Relaxed crystal structures

In3O2 (P-3m1), relaxed in r2SCAN:
{"group": "P-3m1", "cell": {"a": 3.271, "c": 9.849}, "sites": [["In", "1a", 0, 0, 0], ["O", "2d", "1/3", "2/3", 0.1117], ["In", "2d", "1/3", "2/3", 0.3383]]}

In3O2 (R-3m), relaxed in r2SCAN:
{"group": "R-3m", "cell": {"a": 3.26, "c": 29.371}, "sites": [["In", "3a", 0, 0, 0], ["O", "6c", 0, 0, 0.3709], ["In", "6c", 0, 0, 0.4465]]}

YIn4O6 (I4/mmm), relaxed in r2SCAN:
{"group": "I4/mmm", "cell": {"a": 3.947, "c": 23.78}, "sites": [["Y", "2a", 0, 0, 0], ["In", "4e", 0, 0, 0.4096], ["In", "4e", 0, 0, 0.291], ["O", "8g", 0, 0.5, 0.0564], ["O", "4d", 0, 0.5, 0.25]]}

InO (R-3m), relaxed in PBEsol:
{"group": "R-3m", "cell": {"a": 3.244, "c": 20.1}, "sites": [["In", "3a", 0, 0, 0], ["In", "3b", 0, 0, 0.5], ["O", "6c", 0, 0, 0.1116]]}

YO (Fm-3m), relaxed in PBEsol:
{"group": "Fm-3m", "cell": {"a": 4.757}, "sites": [["Y", "4a", 0, 0, 0], ["O", "4b", 0.5, 0.5, 0.5]]}

YO (P4/nmm), relaxed in r2SCAN:
{"group": "P4/nmm", "origin": 2, "cell": {"a": 3.377, "c": 4.853}, "sites": [["Y", "2c", 0.25, 0.25, 0.2663], ["O", "2c", 0.25, 0.25, 0.7768]]}

In3O2 (I4/mmm), relaxed in PBEsol:
{"group": "I4/mmm", "cell": {"a": 3.873, "c": 11.999}, "sites": [["In", "2a", 0, 0, 0], ["In", "4e", 0, 0, 0.3378], ["O", "4d", 0, 0.5, 0.25]]}

In3O (P-3m1), relaxed in r2SCAN:
{"group": "P-3m1", "cell": {"a": 3.279, "c": 18.13}, "sites": [["In", "1a", 0, 0, 0], ["O", "2d", "1/3", "2/3", 0.0605], ["In", "2d", "1/3", "2/3", 0.1837], ["In", "2d", "1/3", "2/3", 0.6521], ["In", "1b", 0, 0, 0.5]]}

In3O (P-3m1), relaxed in r2SCAN:
{"group": "P-3m1", "cell": {"a": 3.261, "c": 18.45}, "sites": [["In", "1a", 0, 0, 0], ["O", "2d", "1/3", "2/3", 0.0598], ["In", "2d", "1/3", "2/3", 0.1805], ["In", "2d", "1/3", "2/3", 0.3505], ["In", "1b", 0, 0, 0.5]]}

In4O (P-3m1), relaxed in r2SCAN:
{"group": "P-3m1", "cell": {"a": 3.269, "c": 24.067}, "sites": [["In", "1a", 0, 0, 0], ["O", "2d", "1/3", "2/3", 0.0457], ["In", "2d", "1/3", "2/3", 0.1382], ["In", "2d", "1/3", "2/3", 0.2688], ["In", "2d", "1/3", "2/3", 0.6154], ["In", "1b", 0, 0, 0.5]]}

YIn5O2 (P-3m1), relaxed in r2SCAN:
{"group": "P-3m1", "cell": {"a": 3.375, "c": 18.324}, "sites": [["Y", "1a", 0, 0, 0], ["O", "2d", "1/3", "2/3", 0.0616], ["In", "2d", "1/3", "2/3", 0.1833], ["In", "2d", "1/3", "2/3", 0.3542], ["In", "1b", 0, 0, 0.5]]}

In5O2 (P-3m1), relaxed in r2SCAN:
{"group": "P-3m1", "cell": {"a": 3.256, "c": 15.605}, "sites": [["In", "1a", 0, 0, 0], ["O", "2d", "1/3", "2/3", 0.0709], ["In", "2d", "1/3", "2/3", 0.2136], ["In", "2d", "1/3", "2/3", 0.413]]}

In3O (P-3m1), relaxed in r2SCAN:
{"group": "P-3m1", "cell": {"a": 3.269, "c": 36.559}, "sites": [["In", "2c", 0, 0, 0.0427], ["O", "2c", 0, 0, 0.1033], ["In", "2d", "1/3", "2/3", 0.1335], ["O", "2d", "1/3", "2/3", 0.8365], ["In", "2d", "1/3", "2/3", 0.7755], ["In", "2d", "1/3", "2/3", 0.69], ["In", "2c", 0, 0, 0.3854], ["In", "2d", "1/3", "2/3", 0.4616]]}

In3O (I4/mmm), relaxed in r2SCAN:
{"group": "I4/mmm", "cell": {"a": 3.938, "c": 93.192}, "sites": [["In", "4e", 0, 0, 0.0149], ["O", "8g", 0, 0.5, 0.0254], ["In", "4e", 0, 0, 0.4641], ["In", "4e", 0, 0, 0.4343], ["O", "8g", 0, 0.5, 0.0762], ["In", "4e", 0, 0, 0.0867], ["In", "4e", 0, 0, 0.1169], ["In", "4e", 0, 0, 0.3687], ["In", "4e", 0, 0, 0.1502], ["In", "4e", 0, 0, 0.3333], ["In", "4e", 0, 0, 0.1857], ["In", "4e", 0, 0, 0.2954], ["In", "4e", 0, 0, 0.2231], ["In", "4e", 0, 0, 0.259]]}

In3O (R-3m), relaxed in r2SCAN:
{"group": "R-3m", "cell": {"a": 3.24, "c": 56.859}, "sites": [["In", "3a", 0, 0, 0], ["O", "6c", 0, 0, 0.3529], ["In", "6c", 0, 0, 0.392], ["In", "6c", 0, 0, 0.4468], ["In", "3b", 0, 0, 0.5]]}
